Relaxed structures from a DFT study of these cases:
- P in place of one Ir atom 0.3 Å below the Al/Ir-terminated IrAl(110) surface
- P in place of one Ir atom 2.3 Å below the Al/Ir-terminated IrAl(110) surface
- P in place of one Ir atom 4.4 Å below the Al/Ir-terminated IrAl(110) surface

They can include metastable forms, forms that only their symmetry keeps from distorting, and reference structures, such as a clean host or a free molecule. Many lattices were held, and may come from another functional. Learned potentials proposed many of the starting structures, and made any amorphous part.

A slab (24 Al, 23 Ir and 1 P atoms), relaxed in rev-vdW-DF2 with the first 16 atoms held:
48
Lattice="7.3646 0 0 -2.4549 6.9434 0 0 0 24.1" pbc="T T F"
Al 3.682 0 5.5
Ir 6.137 0.868 5.5
Al 1.227 1.736 5.5
Ir 3.682 2.604 5.5
Al -1.227 3.472 5.5
Ir 1.227 4.34 5.5
Al 3.682 5.207 5.5
Ir -1.227 6.075 5.5
Al 0 0 7.626
Ir 2.455 0.868 7.626
Al 4.91 1.736 7.626
Ir 0 2.604 7.626
Al 2.455 3.472 7.626
Ir 4.91 4.34 7.626
Al 0 5.207 7.626
Ir 2.455 6.075 7.626
Al 1.218 1.742 9.741
Ir 3.685 2.611 9.745
Al 6.133 3.474 9.749
Al 3.686 5.204 9.744
Ir -1.233 6.07 9.745
Al 1.232 6.94 9.738
Ir 6.136 0.869 9.753
Ir 1.225 4.34 9.752
Ir 2.451 0.87 11.825
Al 4.906 1.744 11.892
Ir -0.008 2.609 11.88
Al 2.454 3.469 11.891
Ir 4.908 4.339 11.873
Al -0.01 5.207 11.893
Ir 2.461 6.069 11.857
Al -2.453 6.942 11.891
Ir 6.112 0.851 13.947
Al 3.653 0.019 13.965
Al 1.234 1.729 14.008
Ir 3.696 2.64 13.967
Ir 1.235 4.367 13.951
Ir -1.26 6.048 13.967
Al 3.724 5.176 14.139
Al 6.074 3.514 14.182
Ir 2.494 0.834 16.002
Ir 0.043 2.569 16.018
Ir 2.443 6.088 16.093
Al 4.954 1.758 16.186
Al -0.005 5.153 16.19
Al 0.059 0.005 16.262
Al 2.465 3.406 16.266
P 3.846 5.077 17.571

A slab (24 Al, 23 Ir and 1 P atoms), relaxed in rev-vdW-DF2 with the first 16 atoms held:
48
Lattice="7.3646 0 0 -2.4549 6.9434 0 0 0 24.1" pbc="T T F"
Al 3.682 0 5.5
Ir 6.137 0.868 5.5
Al 1.227 1.736 5.5
Ir 3.682 2.604 5.5
Al -1.227 3.472 5.5
Ir 1.227 4.34 5.5
Al 3.682 5.207 5.5
Ir -1.227 6.075 5.5
Al 0 0 7.626
Ir 2.455 0.868 7.626
Al 4.91 1.736 7.626
Ir 0 2.604 7.626
Al 2.455 3.472 7.626
Ir 4.91 4.34 7.626
Al 0 5.207 7.626
Ir 2.455 6.075 7.626
Al 1.224 1.733 9.737
Al -1.224 3.473 9.739
Al 3.684 5.212 9.737
Ir -1.227 6.075 9.714
Al 1.227 6.939 9.739
Ir 6.127 0.875 9.762
Ir 3.68 2.605 9.764
Ir 1.241 4.33 9.768
Ir 2.439 0.854 11.845
Ir 4.917 4.36 11.845
Al 7.342 0.016 11.889
Ir -0.004 2.595 11.863
Al -0.005 5.212 11.863
Ir 2.462 6.082 11.863
Al 4.851 1.777 11.963
Al 2.528 3.42 11.999
Ir 1.21 4.352 13.928
Ir 6.075 0.912 14.025
Al 1.332 1.775 14.027
Al -1.154 3.517 13.971
Al 3.681 5.097 14.028
Ir -1.286 6.117 13.969
Al 1.21 6.86 13.97
P 4.102 2.307 14.785
Ir 2.631 0.887 16.031
Ir 0.057 2.586 16.039
Ir 4.951 4.167 16.032
Ir 2.49 6.03 16.04
Al -2.381 6.891 16.228
Al 0.026 5.19 16.273
Al 2.363 3.538 16.462
Al 5.227 1.513 16.876

A slab (24 Al, 23 Ir and 1 P atoms), relaxed in rev-vdW-DF2 with the first 16 atoms held:
48
Lattice="7.3646 0 0 -2.4549 6.9434 0 0 0 24.1" pbc="T T F"
Al 3.682 0 5.5
Ir 6.137 0.868 5.5
Al 1.227 1.736 5.5
Ir 3.682 2.604 5.5
Al -1.227 3.472 5.5
Ir 1.227 4.34 5.5
Al 3.682 5.207 5.5
Ir -1.227 6.075 5.5
Al 0 0 7.626
Ir 2.455 0.868 7.626
Al 4.91 1.736 7.626
Ir 0 2.604 7.626
Al 2.455 3.472 7.626
Ir 4.91 4.34 7.626
Al 0 5.207 7.626
Ir 2.455 6.075 7.626
Ir 3.697 2.632 9.729
Al -1.227 3.472 9.734
Al 3.663 5.221 9.75
Ir -1.249 6.052 9.729
Al 3.645 0.026 9.775
Ir 6.136 0.868 9.76
Al 1.279 1.7 9.826
Ir 1.228 4.341 9.76
Al 0.035 0.016 11.876
Al 4.967 1.783 11.859
Ir -0.013 2.613 11.871
Al 2.451 3.433 11.877
Ir 4.865 4.371 11.885
Al -0.026 5.139 11.859
Ir 2.401 6.113 11.916
P 2.659 0.724 12.273
Ir 3.684 2.504 13.931
Ir -1.135 6.105 13.93
Ir 6.172 0.854 13.964
Ir 1.251 4.31 13.964
Al 1.191 1.76 14.143
Al -1.221 3.466 14.051
Al 3.714 5.184 14.067
Al 1.357 6.851 14.274
Ir 4.945 4.31 16.038
Ir 2.466 0.856 16.113
Ir -0.011 2.608 16.095
Ir 2.556 5.998 16.154
Al 2.481 3.427 16.345
Al -2.409 6.927 16.345
Al 4.928 1.701 16.354
Al 0.034 5.196 16.353
